Relaxed point defects in Ga2ZnGeN4 (Pmn21)

Each is one defect in a periodic cell, named by the atoms that it adds and removes. Nearby atoms may have rearranged, and its site needn't be the most stable one. Unless it was free, the lattice is the bulk crystal's, which may come from another functional.

One interstitial N atom (Ga16Ge8N33Zn8, charge +3), loosely relaxed in r2SCAN+rVV10:
65
Lattice="6.3802 5.4665 -5.1752 6.3802 -5.4665 -5.1752 -6.3802 5.4665 -5.1752" pbc="T T T"
N 6.34 4.556 -13.509
Ga 4.719 3.579 -12.921
Ga 7.973 3.628 -12.921
N 6.371 1.013 -11.07
N 4.681 3.637 -10.99
N 8.056 3.636 -10.999
N 1.666 3.658 -11.025
N 1.667 9.104 -10.989
N 3.209 0.822 -10.921
N 9.571 0.84 -10.914
N 3.181 6.313 -10.918
Ga 1.623 1.795 -10.825
Ga 7.975 1.814 -10.357
Ge 3.18 4.541 -10.376
Ga 4.785 1.818 -10.346
Zn 6.382 4.504 -10.328
Ga 1.585 7.284 -10.347
N 1.337 1.656 -8.681
N 3.185 -1.028 -8.476
N 9.567 -0.992 -8.466
N 3.204 4.493 -8.492
N -1.509 1.835 -8.432
N 4.91 1.829 -8.412
N 7.9 1.832 -8.423
N -1.541 7.277 -8.421
N 1.494 7.285 -8.409
N 6.36 -0.83 -8.32
N 6.373 4.593 -8.336
N -0.015 4.653 -8.324
N 2.145 2.126 -8.023
Ga 4.808 -1.848 -7.755
Ga 7.943 -1.785 -7.826
Ge 6.429 0.942 -7.751
Zn 9.506 0.903 -7.757
Ga 7.966 3.641 -7.751
Ge -0.037 6.451 -7.756
Zn 3.201 6.451 -7.761
Ga 4.801 3.646 -7.748
Ga -1.592 3.661 -7.738
Ge -0.352 0.715 -7.625
Zn 3.572 0.665 -7.608
Ga 1.613 4.154 -7.577
N 6.352 -4.493 -5.955
N -0.022 0.992 -5.871
N 6.377 1.001 -5.889
N 4.699 -1.829 -5.816
N -1.689 3.648 -5.817
N 4.685 3.632 -5.822
N 1.661 3.682 -5.766
N 3.189 0.82 -5.698
Ga 4.783 -3.652 -5.214
Zn 6.37 -0.895 -5.183
Ga -1.641 1.844 -5.165
Ga 1.6 1.814 -5.18
Ga 4.796 1.824 -5.172
Ge -3.209 4.51 -5.175
Zn 6.372 4.551 -5.203
Ge 3.18 -0.977 -5.149
Ge 3.224 4.546 -5.143
Zn -0.057 4.602 -5.143
N 3.192 -1.038 -3.293
N -1.525 1.823 -3.253
N 1.492 1.819 -3.236
Ge -0.038 0.899 -2.655
Zn 3.192 0.85 -2.656

One interstitial N atom (Ga16Ge8N33Zn8, charge -1), loosely relaxed in r2SCAN+rVV10:
65
Lattice="6.3802 5.4665 -5.1752 6.3802 -5.4665 -5.1752 -6.3802 5.4665 -5.1752" pbc="T T T"
N 6.3 4.534 -13.523
Ga 7.964 3.703 -12.962
Ga 4.722 3.62 -12.944
N 6.378 1.053 -11.068
N 1.7 3.73 -11.129
N 3.206 0.824 -11
N 4.672 3.629 -11.007
N 8.084 3.671 -11.017
N 1.685 9.12 -10.997
N 9.599 0.888 -10.905
N 3.169 6.361 -10.949
Ga 1.641 1.893 -10.501
Ga 4.739 1.813 -10.353
Ga 7.992 1.846 -10.372
Ge 3.192 4.581 -10.387
Zn 6.367 4.488 -10.304
Ga 1.596 7.305 -10.348
N 1.764 2.338 -8.734
N 3.225 -1.07 -8.53
N 9.569 -0.961 -8.521
N 3.292 4.676 -8.522
N 6.377 -0.803 -8.363
N -1.462 1.827 -8.423
N 4.882 1.839 -8.419
N 7.904 1.845 -8.435
N -0.023 4.727 -8.353
N -1.539 7.306 -8.421
N 1.496 7.332 -8.411
N 6.402 4.602 -8.302
Ga 7.97 -1.809 -7.879
Ga 4.83 -1.801 -7.763
Zn 9.575 0.935 -7.795
Ge 6.404 0.965 -7.781
Ga -1.535 3.654 -7.775
Ga 4.766 3.676 -7.791
Ga 7.987 3.65 -7.754
Ga 1.651 3.924 -7.83
Ge -0.028 6.475 -7.759
Zn 3.367 0.749 -7.695
N 1.541 1.377 -7.669
Zn 3.211 6.497 -7.747
Ge -0.147 0.777 -7.624
N 6.422 -4.456 -5.955
N 6.396 1.039 -5.914
N 1.686 3.726 -5.894
N 4.697 3.66 -5.851
N 4.736 -1.825 -5.823
N -0.157 0.887 -5.758
N -1.657 3.643 -5.843
N 3.293 0.813 -5.658
Ga 1.584 1.791 -5.507
Ga 4.85 -3.648 -5.19
Ge 3.228 -0.949 -5.155
Zn 6.414 -0.877 -5.207
Ga 4.81 1.845 -5.174
Ge -3.173 4.537 -5.215
Zn 0.005 4.597 -5.212
Ge 3.198 4.561 -5.207
Zn 6.383 4.596 -5.205
Ga -1.647 1.839 -5.131
N 1.51 1.842 -3.384
N 3.213 -1.052 -3.296
N -1.484 1.871 -3.216
Ge 0.036 0.947 -2.666
Zn 3.156 0.89 -2.694

One interstitial N atom (Ga16Ge8N33Zn8, charge -3), loosely relaxed in r2SCAN+rVV10:
65
Lattice="6.3802 5.4665 -5.1752 6.3802 -5.4665 -5.1752 -6.3802 5.4665 -5.1752" pbc="T T T"
N 6.393 4.691 -13.538
Ga 4.803 3.74 -12.952
Ga 7.955 3.707 -12.937
N 1.726 3.69 -11.208
N 6.381 1.065 -11.028
N 4.683 3.639 -11.015
N 8.078 3.651 -10.997
N 1.666 9.087 -10.995
N 3.175 0.853 -10.929
N 9.649 0.893 -10.903
N 3.116 6.305 -10.87
Ga 1.534 1.834 -10.597
Ga 8.03 1.815 -10.352
Ge 3.158 4.516 -10.392
Zn 6.372 4.569 -10.416
Ga 4.76 1.83 -10.349
Zn 0.034 4.44 -10.298
Ga 1.571 7.275 -10.31
N 0.417 2.39 -9.26
N 3.205 -1.059 -8.501
N 9.576 -1.004 -8.529
N 3.127 4.41 -8.52
N 4.891 1.795 -8.418
N 7.855 1.8 -8.415
N 6.342 4.53 -8.4
N 1.494 7.323 -8.374
N -1.506 7.372 -8.361
N 6.335 -0.862 -8.34
N -1.731 1.762 -8.264
N -0.073 4.716 -8.263
Ga 7.965 -1.848 -7.932
Ga 1.504 3.485 -7.866
Ga 4.783 -1.886 -7.758
Ge 0.07 1.087 -7.835
Ga -1.61 3.613 -7.761
Ga 4.732 3.614 -7.786
Ga 7.933 3.615 -7.763
Zn 9.459 0.84 -7.71
Ge 6.378 0.902 -7.747
Zn 3.167 6.326 -7.749
Ge -0.023 6.451 -7.713
Zn 3.397 0.748 -7.639
N 1.799 1.649 -7.385
N -0.152 0.961 -5.866
N 6.397 0.98 -5.878
N 4.698 -1.865 -5.841
N 4.677 3.616 -5.848
N -1.708 3.663 -5.813
N 1.638 3.77 -5.795
N 3.362 0.76 -5.554
Ga 1.614 1.788 -5.45
Ga -1.664 1.814 -5.214
Ge -3.212 4.537 -5.185
Zn -0.031 4.601 -5.2
Ge 3.178 4.571 -5.216
Zn 6.358 4.577 -5.216
Ga 5 -3.621 -5.053
Ge 3.235 -0.988 -5.127
Ga 4.836 1.817 -5.12
N 1.487 1.79 -3.385
N 3.148 -1.034 -3.258
N -1.566 1.791 -3.283
Ge -0.028 0.877 -2.766
Zn 3.169 0.914 -2.678
N -0.009 0.875 -0.948

One interstitial N atom (Ga16Ge8N33Zn8, charge +2, atomic moments summing to 0.7 μB), loosely relaxed in r2SCAN+rVV10:
65
Lattice="6.3802 5.4665 -5.1752 6.3802 -5.4665 -5.1752 -6.3802 5.4665 -5.1752" pbc="T T T"
N 6.332 4.551 -13.509
Ga 4.735 3.59 -12.921
Ga 7.963 3.638 -12.928
N 6.369 1.014 -11.067
N 1.669 3.643 -11.012
N 4.683 3.636 -10.988
N 8.056 3.641 -11.001
N 1.668 9.109 -10.992
N 3.204 0.826 -10.927
N 9.563 0.846 -10.916
N 3.179 6.311 -10.917
Ga 1.594 1.779 -10.694
Ga 7.971 1.818 -10.355
Ge 3.18 4.536 -10.367
Ga 4.776 1.817 -10.347
Zn 6.379 4.533 -10.347
Ga 1.592 7.287 -10.344
N 1.251 1.583 -8.688
N 3.187 -1.026 -8.479
N 9.568 -0.995 -8.457
N 3.222 4.527 -8.489
N -1.552 1.833 -8.432
N 4.921 1.828 -8.413
N 7.9 1.835 -8.42
N -1.535 7.272 -8.415
N 1.493 7.29 -8.407
N 6.367 -0.831 -8.311
N 0.002 4.635 -8.317
N 6.376 4.599 -8.344
N 2.118 2.084 -8.016
Ga 4.808 -1.844 -7.758
Ga 7.951 -1.803 -7.802
Zn 9.517 0.905 -7.757
Ga 4.796 3.649 -7.758
Ga 7.968 3.648 -7.757
Ge -0.028 6.435 -7.755
Zn 3.202 6.445 -7.763
Ge -0.268 0.775 -7.696
Ge 6.429 0.943 -7.749
Ga -1.591 3.652 -7.745
Zn 3.547 0.694 -7.623
Ga 1.643 4.068 -7.596
N 6.333 -4.495 -5.963
N -0.014 1.001 -5.9
N 6.381 1.003 -5.884
N 4.7 -1.825 -5.819
N -1.685 3.646 -5.819
N 4.679 3.633 -5.826
N 1.665 3.699 -5.751
N 3.198 0.821 -5.697
Ga 4.771 -3.65 -5.208
Ge 3.182 -0.971 -5.15
Zn 6.375 -0.898 -5.181
Ga -1.627 1.831 -5.18
Ga 1.601 1.826 -5.203
Ga 4.794 1.824 -5.166
Ge -3.203 4.517 -5.179
Zn 6.364 4.551 -5.202
Zn -0.048 4.602 -5.141
Ge 3.218 4.553 -5.135
N 3.194 -1.027 -3.294
N -1.517 1.829 -3.261
N 1.495 1.82 -3.252
Ge -0.028 0.908 -2.652
Zn 3.185 0.865 -2.639

One interstitial N atom (Ga16Ge8N33Zn8, charge -2, atomic moments summing to 0.8 μB), loosely relaxed in r2SCAN+rVV10:
65
Lattice="6.3802 5.4665 -5.1752 6.3802 -5.4665 -5.1752 -6.3802 5.4665 -5.1752" pbc="T T T"
N 6.387 4.67 -13.532
Ga 4.791 3.719 -12.956
Ga 7.957 3.691 -12.942
N 1.706 3.684 -11.178
N 6.374 1.054 -11.044
N 4.68 3.643 -11.017
N 8.074 3.649 -11.001
N 1.663 9.097 -10.998
N 3.182 0.844 -10.93
N 9.611 0.876 -10.918
N 3.121 6.306 -10.883
Ga 1.558 1.828 -10.59
Ga 4.764 1.832 -10.357
Ga 8.007 1.817 -10.356
Ge 3.157 4.519 -10.388
Zn 6.368 4.565 -10.401
Zn 0.036 4.49 -10.309
Ga 1.568 7.28 -10.323
N 0.577 2.338 -9.13
N 3.21 -1.074 -8.502
N 9.568 -1.003 -8.524
N 3.14 4.419 -8.516
N 4.903 1.809 -8.428
N 7.862 1.81 -8.418
N 6.35 4.553 -8.381
N 1.488 7.316 -8.387
N -1.52 7.357 -8.382
N 6.339 -0.857 -8.339
N -1.703 1.762 -8.311
N -0.062 4.708 -8.278
Ga 7.961 -1.841 -7.909
Ge 6.385 0.911 -7.754
Ge 0.036 1.029 -7.804
Ga 1.53 3.547 -7.816
Ga -1.602 3.617 -7.774
Ga 4.743 3.623 -7.786
Ga 7.942 3.625 -7.766
Zn 3.161 6.333 -7.766
Ga 4.792 -1.884 -7.748
Zn 3.426 0.735 -7.686
Zn 9.472 0.853 -7.725
Ge -0.03 6.449 -7.73
N 1.814 1.624 -7.453
N -0.135 0.971 -5.869
N 6.382 0.986 -5.884
N 4.715 -1.866 -5.813
N 4.675 3.626 -5.848
N -1.704 3.652 -5.827
N 1.635 3.744 -5.797
N 3.309 0.778 -5.609
Ga 1.592 1.799 -5.405
Ga -1.666 1.816 -5.204
Ge -3.206 4.527 -5.188
Zn -0.039 4.6 -5.197
Ge 3.174 4.561 -5.209
Zn 6.359 4.581 -5.212
Ga 4.903 -3.661 -5.087
Ge 3.222 -0.981 -5.137
Ga 4.811 1.823 -5.141
N 1.481 1.794 -3.361
N 3.158 -1.027 -3.272
N -1.563 1.796 -3.275
Ge -0.033 0.89 -2.731
Zn 3.168 0.909 -2.667
N -0.028 0.921 -0.897

One interstitial Zn atom (Ga16Ge8N32Zn9, charge +2), loosely relaxed in r2SCAN+rVV10:
65
Lattice="6.3802 5.4665 -5.1752 6.3802 -5.4665 -5.1752 -6.3802 5.4665 -5.1752" pbc="T T T"
N 6.395 4.598 -13.492
Ga 4.801 3.641 -12.927
Ga 7.99 3.642 -12.928
N 6.397 0.994 -11.082
N 1.663 3.612 -10.969
N 4.697 3.642 -10.996
N 8.091 3.644 -10.996
N 1.709 9.142 -10.994
N 3.294 0.792 -10.947
N 9.502 0.792 -10.944
N 3.196 6.305 -10.91
Ga 1.748 1.686 -10.449
Ga 4.823 1.828 -10.366
Ga 7.971 1.829 -10.367
Ga 1.638 7.331 -10.352
Ge 3.198 4.526 -10.338
Zn 6.395 4.541 -10.337
Zn 0.014 10.023 -10.343
Zn 0.026 2.983 -9.435
N 3.202 -0.991 -8.453
N 9.59 -0.991 -8.452
N 3.211 4.467 -8.475
N 1.488 1.844 -8.435
N -1.45 1.852 -8.437
N 4.869 1.854 -8.435
N 7.923 1.853 -8.435
N -1.491 7.294 -8.423
N 1.524 7.294 -8.422
N 6.395 -0.814 -8.279
N 0.015 4.6 -8.259
N 6.397 4.629 -8.313
Ga 4.803 -1.816 -7.777
Ga 7.987 -1.816 -7.777
Zn 3.226 0.907 -7.76
Zn 9.568 0.907 -7.76
Ge 6.396 1.004 -7.825
Ga 4.812 3.67 -7.76
Ga 7.981 3.669 -7.758
Ge 0.016 6.416 -7.777
Zn 3.187 6.364 -7.798
Ge 0.016 0.869 -7.709
Ga -1.66 3.688 -7.646
Ga 1.694 3.686 -7.644
N 6.395 1.185 -5.959
N 6.395 -4.45 -5.874
N 0.015 0.98 -5.863
N 4.74 -1.853 -5.798
N -1.657 3.609 -5.752
N 1.687 3.611 -5.753
N 4.7 3.675 -5.82
N 3.213 0.839 -5.736
Zn 6.386 -0.639 -5.53
Ga 4.663 -3.77 -5.272
Ge 3.209 -0.94 -5.163
Ga 4.771 1.865 -5.178
Zn 0.014 4.575 -5.156
Ga -1.584 1.778 -5.144
Ga 1.613 1.78 -5.146
Ge -3.16 4.509 -5.14
Ge 3.191 4.509 -5.139
N 3.199 -0.998 -3.299
N -1.497 1.821 -3.207
N 1.529 1.822 -3.209
Ge 0.016 0.933 -2.583
Zn 3.226 0.9 -2.625

One interstitial Ga atom (Ga17Ge8N32Zn8, charge +3), relaxed in r2SCAN+rVV10:
65
Lattice="6.3802 5.4665 -5.1752 6.3802 -5.4665 -5.1752 -6.3802 5.4665 -5.1752" pbc="T T T"
N 6.381 4.601 -13.491
Ga 4.798 3.63 -12.92
Ga 7.965 3.631 -12.921
N 6.382 0.979 -11.081
N 4.67 3.633 -10.993
N 8.092 3.633 -10.994
N 1.695 9.128 -10.992
N 3.28 0.771 -10.942
N 9.484 0.772 -10.942
N 1.626 3.575 -10.94
N 3.178 6.288 -10.916
Ga 1.729 1.642 -10.454
Ga 4.804 1.819 -10.377
Ga 7.96 1.819 -10.377
Ga 1.618 7.315 -10.35
Ge 3.179 4.516 -10.323
Zn 6.381 4.528 -10.342
Zn 0.001 9.996 -10.338
Ga 0.005 3.13 -9.452
N -1.408 1.908 -8.479
N 1.414 1.906 -8.477
N 3.19 4.464 -8.463
N 3.174 -0.989 -8.437
N 9.589 -0.989 -8.436
N 4.837 1.861 -8.448
N 7.926 1.861 -8.448
N -1.502 7.28 -8.422
N 1.504 7.28 -8.421
N 6.382 4.622 -8.317
N 6.382 -0.81 -8.221
N 0.002 4.541 -8.165
Ge 6.382 1.057 -7.854
Ga 4.764 -1.847 -7.805
Ga 7.998 -1.847 -7.804
Zn 3.214 0.905 -7.76
Zn 9.547 0.904 -7.759
Ga 4.797 3.673 -7.755
Ga 7.966 3.673 -7.756
Ge 0.001 6.395 -7.782
Zn 3.162 6.356 -7.794
Ge 0.002 0.872 -7.715
Ga -1.705 3.682 -7.583
Ga 1.709 3.682 -7.581
N 6.382 1.191 -5.974
N 6.382 -4.463 -5.87
Zn 6.379 -0.679 -5.911
N 0.002 0.971 -5.871
N 4.755 -1.89 -5.767
N 4.688 3.661 -5.817
N 3.205 0.822 -5.741
N -1.675 3.591 -5.704
N 1.68 3.591 -5.703
Ga 4.655 -3.821 -5.277
Ga 4.765 1.849 -5.175
Ge 3.204 -0.95 -5.149
Ga -1.6 1.75 -5.138
Ga 1.603 1.751 -5.137
Ge -3.186 4.493 -5.124
Ge 3.19 4.495 -5.123
Zn 0.002 4.567 -5.145
N 3.193 -1.003 -3.289
N -1.515 1.8 -3.202
N 1.518 1.8 -3.201
Ge 0.001 0.919 -2.579
Zn 3.221 0.889 -2.619

One interstitial Ga atom (Ga17Ge8N32Zn8, charge +1), loosely relaxed in r2SCAN+rVV10:
65
Lattice="6.3802 5.4665 -5.1752 6.3802 -5.4665 -5.1752 -6.3802 5.4665 -5.1752" pbc="T T T"
N 6.382 4.606 -13.503
Ga 4.808 3.632 -12.916
Ga 7.955 3.632 -12.916
Zn 3.182 6.358 -12.921
N 1.836 3.587 -11.172
N 6.382 1.047 -11.003
N 4.732 3.645 -10.986
N 8.031 3.646 -10.986
N 1.667 9.085 -11.01
N 3.206 0.821 -10.925
N 9.558 0.822 -10.925
N 3.18 6.295 -10.901
Ga 1.629 1.791 -10.432
Ga 4.768 1.829 -10.35
Ga 7.995 1.83 -10.35
Ge 3.208 4.512 -10.372
Zn 6.381 4.56 -10.346
Ga 1.594 7.267 -10.346
Ga 0.004 3.362 -9.279
N 3.12 -0.975 -8.48
N 9.643 -0.975 -8.479
N 3.196 4.453 -8.485
N 4.84 1.835 -8.423
N 7.922 1.836 -8.422
N -1.499 1.854 -8.39
N 1.501 1.854 -8.39
N -1.496 7.271 -8.404
N 1.499 7.271 -8.404
N 6.381 -0.845 -8.273
N 6.382 4.609 -8.335
Ga 4.711 -1.856 -7.905
Ga 8.052 -1.856 -7.906
Ge 6.381 1.001 -7.841
Ga 4.806 3.654 -7.769
Ga 7.957 3.654 -7.769
N 0.002 4.569 -7.793
Zn 3.181 6.356 -7.775
Ge 0.001 0.891 -7.734
Zn 3.2 0.891 -7.746
Ge 0.001 6.414 -7.696
Ga -1.748 3.651 -7.545
Ga 1.753 3.651 -7.543
N 4.546 -1.88 -5.997
Zn 6.38 -0.883 -5.967
N 6.382 1.061 -5.957
N 6.381 -4.52 -5.903
N 0.001 1.003 -5.887
N 4.716 3.618 -5.834
N 3.204 0.828 -5.726
N -1.733 3.61 -5.665
N 1.736 3.61 -5.664
Ga 4.755 -3.675 -5.255
Ge 3.175 -0.954 -5.196
Ga -1.609 1.757 -5.155
Ga 1.612 1.757 -5.155
Ga 4.789 1.8 -5.171
Zn 6.381 4.534 -5.177
Zn 0.001 4.579 -5.214
Ge -3.257 4.534 -5.145
Ge 3.261 4.534 -5.145
N 3.187 -1.013 -3.31
N -1.509 1.773 -3.241
N 1.512 1.773 -3.241
Ge 0.002 0.908 -2.588
Zn 3.202 0.889 -2.6

One interstitial Ga atom (Ga17Ge8N32Zn8, charge +2, atomic moments summing to 0.8 μB), loosely relaxed in r2SCAN+rVV10:
65
Lattice="6.3802 5.4665 -5.1752 6.3802 -5.4665 -5.1752 -6.3802 5.4665 -5.1752" pbc="T T T"
N 6.381 4.606 -13.498
Ga 4.805 3.632 -12.92
Ga 7.957 3.632 -12.92
N 1.752 3.593 -11.061
N 6.382 1.007 -11.043
N 4.71 3.637 -10.992
N 8.053 3.638 -10.992
N 1.683 9.098 -11
N 3.238 0.8 -10.932
N 9.526 0.8 -10.931
N 3.185 6.296 -10.91
Ga 1.671 1.717 -10.45
Ga 4.787 1.822 -10.363
Ga 7.977 1.823 -10.363
Ge 3.208 4.52 -10.349
Zn 6.381 4.546 -10.346
Ga 1.605 7.282 -10.348
Zn 0.001 9.988 -10.347
Ga 0.003 3.228 -9.345
N 3.143 -0.978 -8.459
N 9.62 -0.978 -8.459
N 3.2 4.462 -8.476
N 4.841 1.846 -8.434
N 7.922 1.846 -8.434
N -1.458 1.883 -8.427
N 1.46 1.883 -8.427
N -1.5 7.276 -8.412
N 1.503 7.276 -8.411
N 6.382 4.612 -8.332
N 6.382 -0.831 -8.239
N 0.002 4.56 -7.991
Ga 4.729 -1.85 -7.852
Ga 8.034 -1.85 -7.852
Zn 3.203 0.904 -7.755
Zn 9.561 0.904 -7.755
Ge 6.381 1.025 -7.842
Ga 4.804 3.661 -7.762
Ga 7.959 3.662 -7.762
Zn 3.174 6.357 -7.783
Ge 0.001 0.881 -7.72
Ge 0.002 6.409 -7.738
Ga -1.735 3.674 -7.561
Ga 1.739 3.674 -7.561
N 6.381 1.105 -5.958
N 6.382 -4.517 -5.898
N 4.63 -1.873 -5.887
Zn 6.381 -0.807 -5.948
N 0.002 0.991 -5.876
N 4.701 3.631 -5.825
N 3.198 0.829 -5.735
N -1.702 3.61 -5.683
N 1.706 3.61 -5.683
Ga 4.712 -3.748 -5.274
Ge 3.175 -0.947 -5.174
Ga 4.778 1.815 -5.172
Zn 0.002 4.573 -5.171
Ga -1.604 1.762 -5.146
Ga 1.607 1.762 -5.146
Ge -3.226 4.517 -5.135
Ge 3.23 4.517 -5.134
N 3.183 -1.005 -3.3
N -1.511 1.79 -3.222
N 1.514 1.79 -3.222
Ge 0.002 0.909 -2.59
Zn 3.21 0.891 -2.608

One interstitial Ge atom (Ga16Ge9N32Zn8, charge +4), loosely relaxed in r2SCAN+rVV10:
65
Lattice="6.3802 5.4665 -5.1752 6.3802 -5.4665 -5.1752 -6.3802 5.4665 -5.1752" pbc="T T T"
N 6.381 4.608 -13.492
Ga 4.799 3.632 -12.918
Ga 7.963 3.633 -12.918
N 6.382 0.968 -11.091
N 4.66 3.629 -10.995
N 8.102 3.63 -10.995
N 1.696 9.128 -10.99
N 3.29 0.76 -10.943
N 9.474 0.762 -10.942
N 1.601 3.563 -10.904
N 3.176 6.284 -10.915
Ga 1.733 1.614 -10.478
Ga 4.806 1.817 -10.383
Ga 7.958 1.817 -10.384
Ge 3.182 4.515 -10.31
Zn 6.381 4.523 -10.347
Ga 1.616 7.318 -10.349
Zn 0.001 9.987 -10.337
Ge 0.006 3.147 -9.435
N 4.837 1.873 -8.456
N 7.925 1.873 -8.456
N -1.358 1.962 -8.525
N 1.369 1.957 -8.52
N 3.194 4.473 -8.456
N 3.174 -0.986 -8.429
N 9.588 -0.988 -8.428
N -1.503 7.282 -8.424
N 1.507 7.283 -8.424
N 6.381 4.621 -8.324
N 6.381 -0.802 -8.211
N 0.003 4.521 -8.163
Ge 6.381 1.078 -7.859
Ga 4.767 -1.853 -7.818
Ga 7.994 -1.854 -7.817
Ga 4.801 3.682 -7.752
Ga 7.962 3.681 -7.752
Ge 0.002 6.411 -7.789
Zn 3.159 6.362 -7.793
Ge 0.002 0.873 -7.714
Zn 3.273 0.883 -7.742
Zn 9.482 0.877 -7.739
Ga -1.738 3.687 -7.556
Ga 1.742 3.687 -7.553
Zn 6.379 -0.675 -5.98
N 6.382 1.195 -5.976
N 6.382 -4.47 -5.876
N 0.002 0.97 -5.876
N 4.687 3.661 -5.814
N 4.779 -1.902 -5.733
N 3.206 0.818 -5.74
N -1.674 3.586 -5.691
N 1.678 3.586 -5.689
Ga 4.651 -3.848 -5.304
Ga 4.767 1.851 -5.175
Ge 3.201 -0.951 -5.136
Ga -1.6 1.743 -5.134
Ga 1.603 1.743 -5.133
Ge -3.187 4.489 -5.118
Ge 3.191 4.49 -5.117
Zn 0.002 4.566 -5.139
N 3.189 -0.995 -3.282
N -1.515 1.798 -3.198
N 1.519 1.798 -3.197
Ge 0.002 0.913 -2.586
Zn 3.225 0.895 -2.618

One interstitial Ge atom (Ga16Ge9N32Zn8, charge +2), loosely relaxed in r2SCAN+rVV10:
65
Lattice="6.3802 5.4665 -5.1752 6.3802 -5.4665 -5.1752 -6.3802 5.4665 -5.1752" pbc="T T T"
N 6.382 4.605 -13.503
Ga 4.81 3.63 -12.916
Ga 7.953 3.63 -12.916
Zn 3.173 6.365 -12.92
N 1.796 3.597 -11.119
N 6.382 1.014 -11.027
N 4.724 3.638 -10.988
N 8.038 3.639 -10.989
N 1.674 9.091 -11.005
N 3.23 0.806 -10.931
N 9.535 0.806 -10.93
N 3.185 6.298 -10.905
Ga 1.666 1.751 -10.457
Ga 4.782 1.824 -10.358
Ga 7.983 1.824 -10.358
Ge 3.213 4.518 -10.364
Zn 6.381 4.552 -10.342
Ga 1.598 7.273 -10.348
Ge 0.006 3.299 -9.314
N 3.124 -0.972 -8.466
N 9.638 -0.972 -8.464
N 3.199 4.458 -8.482
N 4.84 1.844 -8.43
N 7.922 1.844 -8.43
N -1.477 1.876 -8.409
N 1.477 1.878 -8.409
N -1.498 7.27 -8.409
N 1.502 7.27 -8.409
N 6.381 -0.837 -8.254
N 6.382 4.617 -8.33
Ga 4.711 -1.852 -7.886
Ga 8.051 -1.852 -7.885
N 0.004 4.552 -7.902
Ge 6.381 1.021 -7.843
Ga 4.809 3.661 -7.766
Ga 7.955 3.661 -7.766
Zn 3.177 6.355 -7.782
Ge 0.001 0.878 -7.72
Zn 3.208 0.898 -7.747
Ge 0.002 6.418 -7.718
Ga -1.772 3.657 -7.531
Ga 1.777 3.658 -7.528
Zn 6.379 -0.854 -6.019
N 6.381 1.073 -5.954
N 6.382 -4.503 -5.893
N 4.585 -1.87 -5.947
N 0.002 0.998 -5.879
N 4.709 3.625 -5.83
N 3.198 0.831 -5.731
N -1.717 3.611 -5.662
N 1.72 3.611 -5.66
Ga 4.718 -3.713 -5.279
Ge 3.17 -0.949 -5.189
Ga 4.785 1.806 -5.173
Zn 6.381 4.534 -5.177
Zn 0.001 4.573 -5.181
Ga -1.605 1.756 -5.145
Ga 1.608 1.756 -5.144
Ge -3.247 4.525 -5.135
Ge 3.25 4.525 -5.132
N 3.184 -1.009 -3.308
N -1.511 1.783 -3.227
N 1.515 1.783 -3.226
Ge 0.002 0.914 -2.585
Zn 3.207 0.888 -2.608

One interstitial Ge atom (Ga16Ge9N32Zn8, charge +3, atomic moments summing to 0.8 μB), loosely relaxed in r2SCAN+rVV10:
65
Lattice="6.3802 5.4665 -5.1752 6.3802 -5.4665 -5.1752 -6.3802 5.4665 -5.1752" pbc="T T T"
N 6.381 4.605 -13.5
Ga 4.806 3.627 -12.92
Ga 7.956 3.627 -12.92
N 6.382 0.987 -11.062
N 1.733 3.591 -11.029
N 4.704 3.631 -10.994
N 8.059 3.631 -10.994
N 1.683 9.103 -10.999
N 3.257 0.786 -10.937
N 9.507 0.786 -10.936
N 3.19 6.297 -10.917
Ga 1.698 1.694 -10.482
Ga 4.796 1.817 -10.369
Ga 7.968 1.818 -10.369
Ga 1.608 7.287 -10.354
Ge 3.214 4.523 -10.345
Zn 6.381 4.538 -10.343
Zn 0.001 9.992 -10.348
Ge 0.003 3.194 -9.333
N -1.421 1.918 -8.456
N 1.423 1.918 -8.456
N 3.204 4.467 -8.475
N 3.143 -0.974 -8.448
N 9.62 -0.974 -8.447
N 4.842 1.853 -8.44
N 7.921 1.854 -8.44
N -1.502 7.272 -8.42
N 1.505 7.272 -8.419
N 6.381 4.622 -8.329
N 6.382 -0.825 -8.228
N 0.002 4.532 -8.023
Ga 4.733 -1.846 -7.849
Ga 8.03 -1.846 -7.848
Zn 3.221 0.904 -7.755
Zn 9.543 0.904 -7.755
Ge 6.382 1.038 -7.842
Ga 4.81 3.668 -7.761
Ga 7.953 3.668 -7.761
Ge 0.002 6.415 -7.754
Zn 3.17 6.359 -7.788
Ge 0.001 0.866 -7.708
Ga -1.77 3.679 -7.536
Ga 1.773 3.68 -7.536
Zn 6.38 -0.795 -5.971
N 6.382 1.108 -5.957
N 6.381 -4.496 -5.891
N 4.649 -1.876 -5.855
N 0.002 0.987 -5.872
N 4.7 3.637 -5.824
N 3.193 0.83 -5.742
N -1.697 3.607 -5.673
N 1.701 3.607 -5.672
Ga 4.685 -3.772 -5.306
Ge 3.169 -0.944 -5.169
Ga 4.775 1.82 -5.179
Zn 0.002 4.571 -5.152
Ga -1.602 1.758 -5.138
Ga 1.605 1.758 -5.138
Ge -3.224 4.511 -5.125
Ge 3.228 4.511 -5.124
N 3.179 -1 -3.299
N -1.515 1.796 -3.213
N 1.518 1.796 -3.213
Ge 0.001 0.917 -2.59
Zn 3.214 0.892 -2.613
